Relaxed point defects in AgCd2GaSe4 (Cm)

Each is one defect in a periodic cell, named by the atoms that it adds and removes. Nearby atoms may have rearranged, and its site needn't be the most stable one. Unless it was free, the lattice is the bulk crystal's, which may come from another functional.

One Se vacancy (Ag8Cd16Ga8Se31), relaxed in r2SCAN+rVV10:
63
Lattice="3.2499 8.3373 -6.606 6.4999 0 -13.2121 -5.5724 16.6745 -19.9106" pbc="T T T"
Se 2.615 20.905 -35.215
Cd 4.914 20.847 -33.774
Ag 0.925 20.864 -33.068
Se 1.027 18.568 -31.765
Se 1.138 22.934 -31.493
Cd 3.283 18.709 -30.354
Se -0.657 16.675 -28.611
Se -0.635 20.782 -28.609
Se 3.054 14.593 -27.78
Se 3.054 18.756 -27.78
Cd 1.642 16.675 -27.192
Cd 1.664 20.839 -27.168
Ag 5.375 14.625 -26.554
Ag -2.329 16.675 -26.49
Ag -2.325 20.822 -26.462
Se -2.223 23.118 -25.159
Se 5.544 12.545 -24.928
Se -2.112 18.753 -24.887
Se 1.571 16.675 -24.464
Se 1.579 12.473 -24.43
Cd 0.178 14.574 -23.547
Cd 0.178 18.775 -23.547
Ga 3.764 16.675 -23.362
Ga 3.794 12.465 -23.334
Se 3.965 10.368 -21.869
Se 3.757 14.578 -21.916
Se -4.056 16.675 -21.903
Se -0.188 14.629 -21.003
Se -0.188 18.72 -21.003
Cd 6.472 9.954 -20.656
Cd -1.715 16.675 -20.584
Ag 8.833 8.337 -20.297
Ag 2.125 10.386 -19.947
Ag 2.137 14.678 -19.746
Se 2.301 8.337 -18.302
Se 2.294 12.467 -18.322
Se 5.991 6.296 -17.925
Se 5.991 10.378 -17.925
Se -1.635 16.675 -17.851
Se -1.671 12.539 -17.824
Cd -3.217 14.64 -17.142
Cd 4.556 4.221 -16.973
Cd 4.552 8.337 -16.929
Ga 8.154 6.285 -16.789
Ga 0.544 12.547 -16.728
Ga 0.533 16.675 -16.72
Se 0.507 10.434 -15.31
Se 0.715 14.644 -15.263
Se 4.176 4.055 -14.414
Se 4.157 8.337 -14.381
Cd 2.775 6.19 -13.848
Cd 2.775 10.485 -13.848
Ag -1.113 10.333 -13.14
Se -0.769 8.337 -11.48
Se 2.661 6.323 -11.093
Se 2.661 10.351 -11.093
Cd 1.307 4.116 -10.367
Ga 4.904 2.052 -10.182
Ga 4.872 6.234 -10.081
Cd 1.31 8.337 -9.769
Se 0.927 4.282 -7.808
Cd -0.028 6.72 -7.444
Ga 1.622 2.103 -3.474
